Relaxed structures from a DFT study of these cases:
- an O vacancy with added H near the interface of amorphous Al2O3 on amorphous SiO2
- an O vacancy near the interface of amorphous Al2O3 on amorphous SiO2

They can include metastable forms and reference structures, such as a clean host or a free molecule. Learned potentials proposed many of the starting structures, and made any amorphous part.

A periodic cell (Al52HO147Si35, charge -1), relaxed in r2SCAN:
235
Lattice="11 0 0 0 11 0 0 0 24.3453" pbc="T T T"
Al 2.354 8.708 0.033
Al 5.346 0.987 0.139
Al 2.524 2.893 0.095
O 2.905 6.182 0.234
Si 7.166 7.466 0.16
O 4.182 8.671 0.245
O 1.033 1.981 0.32
O 4.116 2.196 0.497
Si 8.931 5.217 0.453
Al 6.007 4.849 0.563
O 2.526 10.403 0.623
Al 0.983 0.255 0.766
Al 10.523 2.865 0.833
O 9.412 1.61 1.132
O 7.663 4.407 1.149
O 6.106 6.599 1.091
O 8.099 8.391 1.164
Al 9.858 7.791 1.267
O 1.855 8.091 1.628
O 5.188 0.194 1.734
O 2.599 3.685 1.696
O 9.504 6.084 1.74
Al 4.131 9.778 1.763
Al 2.349 6.401 1.867
O 5.42 4.205 2.07
Al 4.16 3.033 2.162
O 10.896 3.623 2.389
Al 8.48 1.388 2.538
O 0.679 10.932 2.493
O 10.508 8.63 2.599
O 5.634 8.655 2.617
Al 7.348 9.208 2.718
Al 5.443 6.874 2.782
O 7.504 10.937 2.784
O 1.19 5.607 2.925
Al 1.298 9.241 2.921
Al 7.139 4.215 3.018
O 3.718 6.542 3.049
O 7.052 2.365 3.092
Al 1.526 3.779 3.129
Al 10.297 5.193 3.111
O 3.099 9.845 3.198
Al 5.902 0.928 3.268
O 4.411 2.024 3.572
O 8.763 4.349 3.824
O 6.426 5.798 3.824
Al 0.288 0.982 3.85
O 9.613 1.574 3.889
O 1.576 2.15 3.939
O 8.2 8.406 3.974
O 2.917 4.107 4.237
Al 10.162 8.149 4.318
O 10.157 6.394 4.394
O 0.971 8.623 4.544
Al 3.141 5.796 4.607
Al 3.791 10.306 4.742
O 5.482 10.869 4.674
Al 3.17 2.414 4.906
Al 9.399 2.726 5.25
O 0.208 0.08 5.359
O 10.82 3.788 5.427
O 2.992 0.672 5.533
Al 9.247 5.424 5.588
O 4.508 5.68 5.662
Al 6.275 6.089 5.714
O 3.476 8.838 5.684
O 2.058 6.52 5.79
Al 7.89 8.387 5.759
O 9.738 8.792 5.929
O 7.99 6.565 5.983
Al 1.727 8.331 6.115
O 7.831 10.226 6.092
O 6.056 7.873 6.165
Al 6.367 0.162 6.258
O 8.472 3.874 6.258
Al 9.604 10.617 6.279
Al 1.545 0.352 6.475
O 6.471 1.836 6.53
O 9.491 1.484 6.564
O 3.51 3.082 6.628
Al 4.663 8.628 6.932
O 6.187 4.726 7.006
Al 10.957 4.114 7.145
Al 4.457 4.578 7.139
O 10.375 5.77 7.051
Al 7.134 3.265 7.178
O 1.679 9.836 7.236
O 5.446 10.156 7.342
Al 2.068 6.08 7.509
O 1.183 1.691 7.564
O 1.563 4.412 7.764
O 1.396 7.636 7.891
Al 2.491 2.914 8.147
O 9.954 10.67 8.063
Al 10.413 1.451 8.185
O 3.715 5.93 8.158
O 10.099 3.238 8.458
Al 10.041 6.637 8.533
O 3.921 8.767 8.594
O 8.881 8.072 8.675
Al 2.143 9.067 8.823
O 7.277 3.23 8.993
O 4.342 3.689 8.975
O 8.525 5.634 8.95
Al 5.604 9.62 9.076
Al 8.904 9.772 9.146
O 7.251 10.367 9.275
Al 8.849 3.977 9.485
Al 7.668 7.06 9.494
O 6.139 7.923 9.698
O 2.03 2.66 9.85
O 2.143 10.655 9.824
Al 3.965 5.384 9.888
O 5.023 0.077 10
O 10.777 1.168 10.046
Al 5.835 3.557 9.98
H 2.282 5.138 10.017
O 5.748 5.264 10.452
O 1.806 7.954 10.48
Al 6.723 0.546 10.598
Al 1.446 1.205 10.648
O 8.285 1.394 10.695
Al 0.405 6.769 10.712
O 9.51 10.014 10.749
Al 3.588 10.659 10.854
Si 9.601 0.566 11.072
O 9.473 4.169 11.078
O 4.018 6.748 11.12
Al 1.776 3.91 11.158
O 5.902 2.36 11.323
O 7.789 6.938 11.257
Al 5.862 6.967 11.341
Si 2.968 7.88 11.65
O 3.408 3.918 11.804
O 10.366 7.602 11.801
O 3.769 9.231 11.757
O 2.734 0.783 11.934
O 1.059 5.432 12.007
O 6.612 10.589 12.034
O 0.909 2.572 12.086
Si 8.955 7.239 12.406
O 10.117 0.843 12.583
Si 9.005 4.353 12.6
O 7.465 3.929 12.701
Si 6.334 2.839 12.875
O 5.888 7.61 12.978
O 2.31 7.423 13.059
Si 10.812 2.15 13.243
O 9.085 5.833 13.206
Si 3.595 3.766 13.397
O 8.391 8.363 13.4
Si 6.179 0.047 13.483
Si 3.111 0.846 13.539
Si 1.634 6.011 13.475
O 4.585 0.288 13.639
O 9.877 3.403 13.562
O 6.794 1.55 13.741
O 5.178 3.671 13.656
O 2.989 2.384 14.007
Si 6.888 8.325 14.02
O 2.753 4.983 14.07
O 2.119 10.928 14.418
O 6.55 9.859 14.497
O 0.517 6.236 14.603
O 0.28 1.692 14.713
O 6.984 7.518 15.415
Si 1.055 0.52 15.495
Si 10.962 6.394 16.114
O 0.088 10.378 16.067
O 9.722 5.399 16.432
O 10.459 7.908 16.395
O 1.866 1.154 16.726
Si 6.813 7.695 16.994
O 1.148 6.035 17.143
Si 10.676 9.293 17.194
O 5.363 7.072 17.327
O 6.993 9.28 17.436
O 8.17 1.06 17.633
O 1.548 3.527 17.733
O 7.788 6.64 17.736
Si 8.854 5.438 17.808
O 3.067 7.993 17.844
O 8.248 3.912 17.977
O 9.388 9.797 18.01
Si 1.826 1.99 18.088
Si 7.931 10.462 18.116
Si 1.812 5.043 18.219
O 3.394 5.411 18.241
Si 4.135 6.861 18.304
O 0.76 9.097 18.364
Si 8.057 2.414 18.602
O 3.253 1.87 18.852
Si 2.245 8.886 18.895
O 9.802 5.958 19.024
O 2.979 10.301 19.029
O 0.725 1.324 19.105
O 6.568 2.219 19.24
O 7.301 10.689 19.605
O 1.145 5.183 19.697
O 4.596 7.114 19.844
Si 3.388 0.607 19.864
O 9.107 2.317 19.857
Si 6.4 0.913 20.208
O 4.881 0.441 20.346
Si 10.711 5.634 20.329
O 2.275 8.116 20.323
Si 0.779 1.155 20.736
O 2.336 0.827 21.099
O 9.779 4.569 21.109
Si 3.593 7.508 21.065
Si 9.715 2.985 21.221
O 10.787 0.05 21.34
O 0.269 2.536 21.39
O 0.024 6.72 21.458
O 6.806 1.336 21.674
O 4.306 8.673 21.934
O 3.317 6.219 21.965
O 9.924 8.853 22.237
O 8.867 2.565 22.526
Si 0.059 7.774 22.677
Si 10.075 10.396 22.658
Si 7.808 1.399 22.926
O 1.553 8.349 22.914
O 8.607 10.996 22.956
O 2.573 3.986 23.144
Si 3.454 5.322 23.304
Si 5.055 9.155 23.259
O 5.175 10.725 23.33
O 6.472 8.362 23.396
O 5.019 4.914 23.536
O 8.083 6.282 23.857
O 10.939 10.461 24.008
O 10.589 7.287 24.147
O 6.888 1.729 24.205
O 10.03 4.252 24.224

A periodic cell (Al52HO147Si35, net moment 1 μB), relaxed in r2SCAN:
235
Lattice="11 0 0 0 11 0 0 0 24.3453" pbc="T T T"
Al 2.389 8.399 0.033
Al 5.368 0.977 0.128
Al 2.509 2.886 0.138
O 2.874 6.318 0.183
Si 7.142 7.399 0.241
O 4.197 8.68 0.341
O 1.054 1.93 0.372
Si 8.915 5.135 0.411
O 4.08 2.131 0.506
Al 6.006 4.79 0.572
O 2.397 10.273 0.605
Al 0.891 0.194 0.767
Al 10.527 2.789 0.853
O 7.662 4.336 1.137
O 9.45 1.519 1.193
O 6.074 6.523 1.157
Al 9.866 7.744 1.225
O 8.104 8.288 1.249
O 9.573 6.019 1.643
Al 3.858 9.978 1.616
O 5.159 0.165 1.735
O 1.861 7.972 1.68
O 2.643 3.678 1.765
Al 2.388 6.291 1.915
O 5.446 4.077 2.062
Al 4.178 2.921 2.179
O 10.931 3.535 2.401
O 0.632 10.833 2.514
Al 8.525 1.256 2.591
O 10.521 8.506 2.606
Al 7.429 9.077 2.839
O 7.514 10.821 2.798
Al 5.443 6.762 2.889
O 5.812 8.451 2.932
Al 1.265 9.157 2.873
Al 7.146 4.096 2.995
Al 10.331 5.134 3.004
O 1.218 5.519 2.975
O 7.096 2.256 3.107
O 3.7 6.418 3.147
Al 1.526 3.653 3.2
O 3.084 9.828 3.186
Al 5.94 0.837 3.27
O 4.422 1.955 3.629
O 8.773 4.374 3.694
Al 0.336 0.826 3.942
O 1.658 1.964 3.902
O 6.375 5.603 3.894
O 9.63 1.352 3.983
O 8.397 8.387 4.112
O 10.186 6.257 4.336
O 2.782 4.029 4.427
Al 10.201 7.986 4.351
O 0.984 8.541 4.516
Al 3.027 5.729 4.729
Al 3.871 10.244 4.7
O 5.554 10.792 4.684
Al 3.163 2.297 4.986
Al 9.455 2.371 5.426
O 10.909 3.337 5.442
Al 9.146 5.19 5.363
O 0.253 10.864 5.484
O 2.993 0.494 5.614
Al 6.221 5.934 5.727
O 3.566 8.781 5.657
O 4.41 5.67 5.763
Al 7.894 8.191 5.829
O 7.985 6.371 5.968
Al 1.873 8.315 5.974
O 8.412 3.637 6.071
O 1.996 6.569 6.079
O 7.977 10.015 6.145
O 6.095 7.713 6.193
O 9.856 8.332 6.22
Al 6.501 10.998 6.235
Al 9.697 10.4 6.483
Al 1.603 0.101 6.623
O 6.56 1.65 6.556
O 3.554 2.929 6.683
O 9.507 1.224 6.75
O 10.307 5.506 6.754
O 6.12 4.574 6.972
Al 4.723 8.501 6.955
Al 7.119 3.142 7.118
Al 0.005 3.959 7.057
Al 4.369 4.531 7.219
O 5.598 9.984 7.3
O 1.658 9.453 7.387
O 1.269 1.444 7.692
O 1.597 4.249 7.696
Al 9.886 6.912 7.718
Al 1.905 5.967 7.782
Al 2.527 2.777 8.204
O 10.111 10.491 8.234
Al 10.506 1.323 8.334
O 3.621 5.917 8.259
O 10.149 3.125 8.391
O 0.554 6.875 8.558
O 8.786 8.131 8.569
O 3.961 8.764 8.575
O 8.701 5.708 8.752
O 7.371 3.25 8.913
O 4.319 3.659 8.971
Al 5.679 9.641 9.05
Al 2.351 9.27 9.1
Al 8.965 4.054 9.329
Al 8.94 9.72 9.306
Al 7.725 7.008 9.416
O 7.307 10.384 9.413
O 6.194 7.925 9.627
O 5.048 0.228 9.697
Al 5.901 3.636 9.835
O 1.988 2.696 9.892
H 2.16 5.338 9.966
Al 3.881 5.303 10.035
O 2.344 10.816 9.97
O 10.809 1.113 10.191
O 5.718 5.292 10.368
Al 0.597 6.594 10.434
O 1.88 8.008 10.41
Al 6.655 0.684 10.559
Al 1.54 1.262 10.809
O 9.529 9.961 10.905
O 8.257 1.284 10.986
O 9.382 4.077 10.985
Al 3.973 10.878 11.042
Al 1.498 4.034 11.089
O 10.228 7.408 11.105
Si 9.635 0.511 11.239
O 5.956 2.503 11.192
O 4.025 6.752 11.177
O 7.745 6.773 11.159
Al 5.871 6.981 11.248
Si 3.019 7.95 11.632
O 3.857 9.268 11.596
O 3.243 4.1 11.679
O 5.743 10.992 11.957
O 2.952 0.904 12.083
O 1.069 5.609 12.067
Si 9.032 7.164 12.127
O 0.908 2.589 12.163
Si 9.006 4.362 12.508
O 10.217 0.775 12.725
Si 6.322 3.006 12.75
O 7.434 4.127 12.703
O 5.982 7.771 12.818
O 9.306 5.851 13.024
O 2.31 7.636 13.047
O 8.545 8.328 13.133
Si 10.8 2.167 13.325
Si 3.523 3.94 13.281
O 5.113 3.822 13.438
Si 6.006 0.25 13.532
O 9.779 3.372 13.5
Si 1.658 6.21 13.486
O 6.741 1.702 13.618
Si 3.126 1.02 13.723
Si 7.057 8.436 13.808
O 2.96 2.598 14.022
O 2.805 5.189 14.026
O 6.823 10.029 14.143
O 4.542 0.427 14.197
O 2.019 0.12 14.463
O 0.541 6.447 14.605
O 0.199 1.847 14.852
O 7.064 7.727 15.26
Si 0.986 0.654 15.597
Si 10.941 6.539 16.1
O 0.076 10.462 16.15
O 9.76 5.461 16.379
O 10.337 8.016 16.387
O 1.81 1.27 16.822
Si 6.858 7.841 16.849
O 1.148 6.253 17.126
O 5.386 7.285 17.215
Si 10.646 9.351 17.245
O 7.063 9.418 17.305
O 8.175 1.164 17.609
O 1.684 3.73 17.63
O 7.78 6.723 17.571
Si 8.84 5.524 17.725
O 8.223 4.005 17.938
O 3.205 8.332 17.905
Si 1.855 2.212 18.112
O 9.409 9.908 18.103
Si 7.949 10.57 18.088
Si 1.846 5.244 18.162
O 3.404 5.686 18.194
Si 4.204 7.104 18.265
O 0.729 9.004 18.376
Si 8.027 2.512 18.579
O 3.291 2.011 18.837
O 9.767 6.078 18.942
Si 2.204 9.004 18.973
O 0.74 1.724 19.209
O 6.534 2.289 19.212
O 2.625 10.516 19.254
O 1.125 5.285 19.624
O 7.268 10.762 19.558
O 9.06 2.417 19.848
O 4.693 7.228 19.823
Si 3.327 0.797 19.912
Si 6.335 0.962 20.146
O 4.829 0.423 20.224
Si 10.687 5.753 20.236
O 2.327 8.117 20.327
Si 0.801 1.395 20.814
O 9.754 4.7 21.026
Si 3.65 7.504 21.043
O 2.389 1.237 21.184
Si 9.586 3.137 21.218
O 10.993 0.091 21.295
O 10.996 6.838 21.361
O 0.07 2.599 21.6
O 6.638 1.347 21.654
O 3.354 6.178 21.907
O 4.314 8.603 22.03
O 9.916 8.97 22.133
O 8.554 2.866 22.43
Si 10.119 10.508 22.547
Si 0.018 7.865 22.598
O 8.701 0.254 22.728
Si 7.724 1.529 22.819
O 1.53 8.355 22.905
O 2.499 4.04 23.24
Si 3.429 5.344 23.289
Si 5.063 9.126 23.332
O 5.141 10.699 23.36
O 6.481 8.348 23.499
O 4.964 4.896 23.587
O 8.027 6.217 23.875
O 10.508 7.347 24.045
O 10.844 10.495 23.975
O 6.884 1.736 24.18
O 10.023 4.152 24.219

A periodic cell (Al52HO147Si35, charge +1), relaxed in r2SCAN:
235
Lattice="11 0 0 0 11 0 0 0 24.3453" pbc="T T T"
Al 2.389 8.419 0.038
Al 5.353 1.03 0.128
Al 2.505 2.937 0.152
O 2.884 6.366 0.22
Si 7.122 7.448 0.237
O 1.052 1.977 0.361
Si 8.902 5.189 0.414
O 4.192 8.727 0.358
O 4.088 2.203 0.519
Al 6.009 4.854 0.592
O 2.375 10.316 0.577
Al 0.871 0.237 0.725
Al 10.528 2.845 0.828
O 9.456 1.567 1.153
O 7.659 4.375 1.153
O 6.075 6.58 1.191
Al 9.852 7.788 1.214
O 8.095 8.347 1.226
Al 3.826 10.046 1.589
O 5.131 0.225 1.741
O 9.525 6.071 1.667
O 1.874 8.03 1.7
O 2.643 3.739 1.783
Al 2.393 6.352 1.949
O 5.444 4.163 2.099
Al 4.184 2.994 2.181
O 10.93 3.576 2.393
Al 8.508 1.3 2.529
O 0.624 10.906 2.483
O 10.519 8.568 2.581
Al 7.41 9.132 2.794
O 7.497 10.873 2.767
Al 5.443 6.811 2.927
Al 1.256 9.232 2.856
Al 7.139 4.141 3.002
Al 10.323 5.175 2.993
O 1.188 5.581 2.969
O 5.806 8.5 2.962
O 7.094 2.304 3.101
Al 5.933 0.897 3.248
Al 1.525 3.74 3.207
O 3.694 6.481 3.211
O 3.057 9.926 3.166
O 4.425 2.042 3.641
O 8.772 4.378 3.72
Al 0.329 0.93 3.876
O 9.608 1.404 3.931
O 1.659 2.057 3.923
O 6.385 5.652 3.962
O 8.391 8.432 4.058
O 10.15 6.308 4.323
Al 10.196 8.036 4.305
O 2.775 4.136 4.457
O 0.969 8.591 4.502
Al 3.861 10.343 4.657
O 5.548 10.874 4.675
Al 3.033 5.823 4.808
Al 3.171 2.403 4.993
Al 9.387 2.488 5.317
O 10.851 3.447 5.367
Al 9.155 5.232 5.358
O 0.269 10.944 5.41
O 3.025 0.596 5.605
O 3.547 8.857 5.589
Al 6.239 5.984 5.779
Al 7.892 8.28 5.754
O 4.395 5.831 5.889
Al 1.86 8.399 5.959
O 8.364 3.719 6.088
O 8.05 6.454 6.077
O 6.13 7.784 6.104
O 7.959 10.103 6.098
Al 6.472 0.078 6.224
O 1.966 6.667 6.172
O 9.813 8.409 6.166
Al 9.685 10.533 6.321
Al 1.605 0.218 6.549
O 9.506 1.328 6.643
O 6.525 1.71 6.637
O 3.5 3.055 6.703
O 10.346 5.539 6.745
Al 4.734 8.541 6.827
Al 10.988 3.967 7.012
O 6.084 4.648 7.045
Al 7.097 3.212 7.164
Al 4.316 4.633 7.305
O 1.703 9.592 7.347
O 5.596 10.008 7.262
O 1.26 1.537 7.643
Al 9.725 6.93 7.563
O 1.499 4.328 7.772
Al 1.736 6.071 7.884
O 10.092 10.559 8.07
Al 10.511 1.374 8.249
Al 2.494 2.873 8.233
O 10.125 3.139 8.349
O 3.437 5.886 8.414
O 0.342 7.147 8.54
O 4.009 8.7 8.482
O 8.786 8.109 8.597
O 8.672 5.704 8.736
O 7.378 3.288 8.969
O 4.278 3.645 9.003
Al 2.508 9.445 8.97
Al 5.686 9.545 8.992
Al 8.908 9.769 9.054
Al 8.988 4.074 9.325
O 7.312 10.309 9.326
Al 7.73 6.977 9.474
O 6.2 7.875 9.659
O 5.082 0.04 9.754
O 1.952 2.728 9.924
Al 5.863 3.604 9.871
O 2.494 10.893 9.938
O 10.916 1.006 10.089
Al 3.742 5.236 10.144
Al 0.051 8.014 10.131
H 1.913 5.232 10.194
O 1.796 8.342 10.286
O 5.607 5.239 10.465
O 9.991 9.636 10.503
Al 6.693 0.534 10.566
Al 1.661 1.235 10.796
O 9.758 4.092 10.875
O 8.421 0.812 10.952
Si 9.887 0.21 11.108
O 5.994 2.299 11.101
O 3.906 6.819 11.073
O 7.74 6.661 11.195
Al 4.06 10.778 11.154
Al 1.553 3.902 11.29
Al 5.795 6.925 11.254
O 10.275 7.16 11.343
Si 2.844 7.942 11.583
O 3.345 4.074 11.703
O 3.671 9.251 11.827
O 5.816 10.836 11.989
O 3.122 0.945 12.091
O 0.976 2.311 12.166
O 7.575 3.902 12.22
Si 8.987 6.934 12.254
Si 9.166 4.162 12.374
O 0.911 4.927 12.544
O 10.442 0.373 12.608
Si 6.439 2.881 12.627
O 1.95 7.379 12.774
O 5.956 7.715 12.817
O 9.226 5.593 13.114
O 8.527 8.154 13.2
Si 10.831 1.848 13.256
O 9.687 2.954 13.281
Si 3.697 3.981 13.312
O 5.303 3.768 13.352
O 6.901 1.611 13.517
Si 1.615 5.962 13.535
Si 6.103 0.184 13.55
Si 3.248 1.072 13.737
Si 7.025 8.337 13.849
O 3.082 2.655 14.036
O 3.059 5.294 14.013
O 4.671 0.491 14.223
O 6.881 9.946 14.172
O 2.15 0.148 14.456
O 0.643 6.34 14.745
O 0.139 1.629 14.808
O 6.989 7.643 15.295
Si 1.067 0.565 15.598
O 0.248 10.315 16.146
Si 10.976 6.472 16.199
O 9.791 5.392 16.445
O 10.338 7.946 16.424
O 1.826 1.291 16.793
Si 6.848 7.791 16.896
O 1.147 6.24 17.275
O 5.388 7.224 17.279
Si 10.672 9.288 17.258
O 7.065 9.375 17.323
O 8.149 1.147 17.611
O 7.804 6.694 17.594
O 1.688 3.707 17.67
Si 8.845 5.48 17.771
O 3.177 8.256 17.914
O 8.197 3.977 17.964
O 9.425 9.929 18.035
Si 1.859 2.181 18.123
Si 7.948 10.549 18.088
Si 1.854 5.196 18.265
O 3.415 5.632 18.305
Si 4.198 7.06 18.319
O 0.697 8.949 18.442
Si 8.008 2.483 18.598
O 3.29 1.972 18.853
O 9.766 6.026 18.995
Si 2.195 8.959 18.979
O 0.734 1.653 19.187
O 6.518 2.255 19.229
O 2.648 10.473 19.197
O 7.282 10.737 19.568
O 1.118 5.192 19.717
Si 3.328 0.739 19.908
O 9.051 2.391 19.863
O 4.7 7.253 19.865
O 4.83 0.377 20.244
Si 6.332 0.928 20.163
Si 10.678 5.697 20.293
O 2.316 8.111 20.354
Si 0.786 1.344 20.797
O 9.724 4.668 21.089
Si 3.648 7.531 21.072
O 2.366 1.14 21.175
Si 9.599 3.095 21.232
O 10.919 0.08 21.285
O 0.003 6.798 21.398
O 0.105 2.585 21.567
O 6.636 1.342 21.667
O 3.361 6.215 21.944
O 4.281 8.655 22.048
O 9.902 8.93 22.146
O 8.618 2.778 22.473
Si 10.076 10.475 22.545
Si 0.015 7.842 22.612
O 8.632 0.16 22.758
Si 7.722 1.484 22.838
O 1.515 8.359 22.923
O 2.482 4.094 23.264
Si 3.426 5.386 23.32
Si 5.042 9.177 23.339
O 5.104 10.749 23.374
O 6.457 8.392 23.497
O 4.958 4.93 23.621
O 7.99 6.252 23.88
O 10.819 10.502 23.967
O 10.506 7.323 24.062
O 6.893 1.734 24.203
O 10.016 4.218 24.22

A periodic cell (Al52HO147Si35, charge +3), relaxed in r2SCAN:
235
Lattice="11 0 0 0 11 0 0 0 24.3453" pbc="T T T"
Al 5.369 1.017 0.125
Al 2.405 8.336 0.051
Al 2.525 2.923 0.174
O 2.909 6.327 0.247
Si 7.121 7.407 0.248
O 1.083 1.956 0.387
Si 8.924 5.152 0.434
O 4.202 8.692 0.368
O 4.107 2.191 0.55
Al 6.047 4.821 0.612
O 2.358 10.255 0.583
Al 0.876 0.209 0.702
Al 10.556 2.821 0.828
O 9.48 1.546 1.142
O 7.692 4.339 1.211
O 6.087 6.546 1.226
Al 9.859 7.746 1.203
O 8.101 8.3 1.236
Al 3.824 10.032 1.564
O 5.136 0.201 1.743
O 9.546 6.027 1.7
O 1.887 7.963 1.724
O 2.662 3.743 1.82
Al 2.422 6.292 1.981
O 5.471 4.148 2.139
Al 4.203 2.982 2.2
O 10.955 3.56 2.405
Al 8.516 1.257 2.494
O 0.63 10.882 2.469
O 10.521 8.549 2.56
Al 7.417 9.101 2.78
Al 1.266 9.21 2.822
O 7.501 10.841 2.753
Al 7.15 4.093 3.023
Al 10.361 5.144 3.022
Al 5.47 6.773 2.952
O 5.829 8.459 3.017
O 7.114 2.264 3.125
O 1.221 5.556 3.064
Al 5.947 0.862 3.234
O 3.063 9.911 3.153
Al 1.541 3.712 3.252
O 3.726 6.435 3.258
O 4.437 2.018 3.659
Al 0.336 0.906 3.847
O 8.792 4.256 3.82
O 9.62 1.382 3.901
O 1.668 2.028 3.955
O 6.415 5.619 4.034
O 8.401 8.447 4.071
O 10.096 6.315 4.31
Al 10.194 8.047 4.282
O 2.814 4.094 4.513
O 0.96 8.589 4.485
Al 3.868 10.338 4.631
O 5.556 10.87 4.683
Al 3.047 5.79 4.831
Al 3.187 2.364 5.001
Al 9.376 2.598 5.167
O 10.881 3.51 5.308
Al 9.15 5.279 5.38
O 0.268 10.934 5.397
O 3.044 0.577 5.628
O 3.544 8.858 5.579
Al 6.231 5.976 5.83
Al 7.888 8.307 5.751
Al 1.861 8.398 5.925
O 4.367 5.821 6.008
O 6.132 7.778 6.115
O 7.953 10.127 6.112
Al 6.463 0.102 6.221
O 8.473 3.776 6.208
O 8.072 6.484 6.172
O 1.962 6.67 6.166
O 9.809 8.413 6.175
Al 9.664 10.613 6.261
Al 1.6 0.193 6.526
O 9.526 1.411 6.561
O 6.551 1.728 6.673
O 3.469 3.025 6.785
O 10.394 5.595 6.762
Al 4.736 8.556 6.803
Al 10.884 3.96 6.971
O 6.1 4.625 7.092
Al 7.164 3.213 7.191
O 1.688 9.572 7.339
O 5.596 10.016 7.258
Al 4.315 4.567 7.352
Al 9.687 6.984 7.511
O 1.222 1.496 7.644
O 1.391 4.31 7.77
Al 1.593 6.062 7.808
O 10.037 10.607 8.037
Al 10.465 1.379 8.188
Al 2.334 2.854 8.177
O 10.147 3.128 8.391
O 4.015 8.684 8.475
O 3.192 5.818 8.601
O 0.292 7.16 8.582
O 8.759 8.109 8.599
O 8.707 5.695 8.819
Al 2.512 9.441 8.936
O 7.473 3.283 9.005
Al 5.672 9.557 8.979
Al 8.876 9.777 9
O 4.393 3.731 9.062
O 7.299 10.303 9.341
Al 9.059 4.076 9.372
Al 7.714 6.974 9.464
O 5.09 0.089 9.704
O 6.187 7.879 9.673
O 1.846 2.789 9.922
Al 5.979 3.657 9.861
O 2.498 10.916 9.882
O 10.917 0.985 10.106
Al 3.913 5.242 10.141
Al 0.019 8.07 10.125
O 1.783 8.364 10.303
Al 6.691 0.559 10.527
O 5.707 5.293 10.513
O 9.958 9.62 10.483
Al 1.638 1.21 10.758
O 8.416 0.845 10.932
O 9.94 4.08 10.939
Si 9.861 0.202 11.099
O 5.986 2.324 11.056
O 3.901 6.802 11.118
Al 4.074 10.848 11.094
O 7.796 6.746 11.203
Al 1.325 3.776 11.328
Al 5.824 7.006 11.283
O 10.377 7.142 11.432
Si 2.888 8.007 11.547
O 3.127 4.197 11.592
O 3.774 9.279 11.702
H 0.208 5.972 11.845
O 3.068 0.966 12.036
O 5.807 10.913 11.966
O 7.596 3.897 12.104
O 0.908 2.32 12.249
O 0.93 5.329 12.21
Si 8.99 6.977 12.294
Si 9.157 4.14 12.389
O 10.384 0.349 12.616
Si 6.413 2.919 12.558
O 2.031 7.577 12.842
O 5.991 7.779 12.832
O 5.25 3.89 13.137
O 9.248 5.587 13.087
Si 3.647 4.021 13.182
O 8.566 8.19 13.241
Si 10.747 1.786 13.331
O 9.655 2.957 13.329
Si 6.08 0.24 13.534
O 6.832 1.704 13.522
Si 1.667 6.169 13.544
Si 3.209 1.095 13.693
O 3.081 2.702 13.921
O 2.978 5.301 13.917
Si 7.046 8.405 13.883
O 6.899 10.023 14.144
O 4.626 0.513 14.177
O 2.085 0.205 14.391
O 0.56 6.326 14.647
O 0.046 1.569 14.871
O 6.997 7.697 15.305
Si 1.06 0.54 15.628
Si 10.956 6.444 16.181
O 0.32 10.248 16.165
O 9.773 5.367 16.398
O 10.351 7.923 16.404
O 1.863 1.293 16.763
Si 6.855 7.798 16.921
O 1.197 6.172 17.145
O 5.393 7.228 17.269
Si 10.692 9.246 17.283
O 7.078 9.373 17.344
O 8.157 1.131 17.602
O 7.812 6.676 17.567
O 1.706 3.676 17.652
Si 8.84 5.451 17.753
O 8.193 3.954 17.942
O 3.171 8.219 17.921
O 9.446 9.918 18.019
Si 1.881 2.157 18.125
Si 7.969 10.545 18.107
Si 1.883 5.175 18.218
O 3.441 5.603 18.25
Si 4.209 7.037 18.319
O 0.695 8.865 18.466
Si 8.007 2.464 18.596
O 3.309 1.937 18.847
O 9.792 6.004 18.944
Si 2.2 8.923 18.999
O 0.743 1.624 19.167
O 6.519 2.232 19.226
O 2.637 10.447 19.173
O 7.316 10.732 19.588
O 1.143 5.227 19.66
O 9.059 2.373 19.847
Si 3.338 0.698 19.901
O 4.708 7.209 19.863
O 4.841 0.328 20.226
Si 6.335 0.909 20.169
Si 10.697 5.691 20.258
O 2.338 8.091 20.378
Si 0.789 1.303 20.781
O 9.761 4.644 21.046
Si 3.672 7.5 21.082
O 10.919 0.033 21.249
O 2.37 1.101 21.161
Si 9.61 3.075 21.216
O 0.003 6.791 21.365
O 0.107 2.541 21.558
O 6.614 1.336 21.677
O 3.394 6.19 21.968
O 4.303 8.631 22.05
O 9.893 8.9 22.158
O 8.615 2.781 22.453
Si 10.074 10.453 22.521
Si 0.003 7.802 22.608
O 8.637 0.158 22.729
Si 7.727 1.481 22.825
O 1.502 8.296 22.954
O 2.499 4.071 23.282
Si 3.455 5.353 23.337
Si 5.052 9.148 23.347
O 5.105 10.721 23.396
O 6.464 8.357 23.512
O 4.98 4.89 23.655
O 7.969 6.185 23.91
O 10.819 10.498 23.941
O 10.468 7.25 24.045
O 6.912 1.721 24.208
O 10.034 4.189 24.227
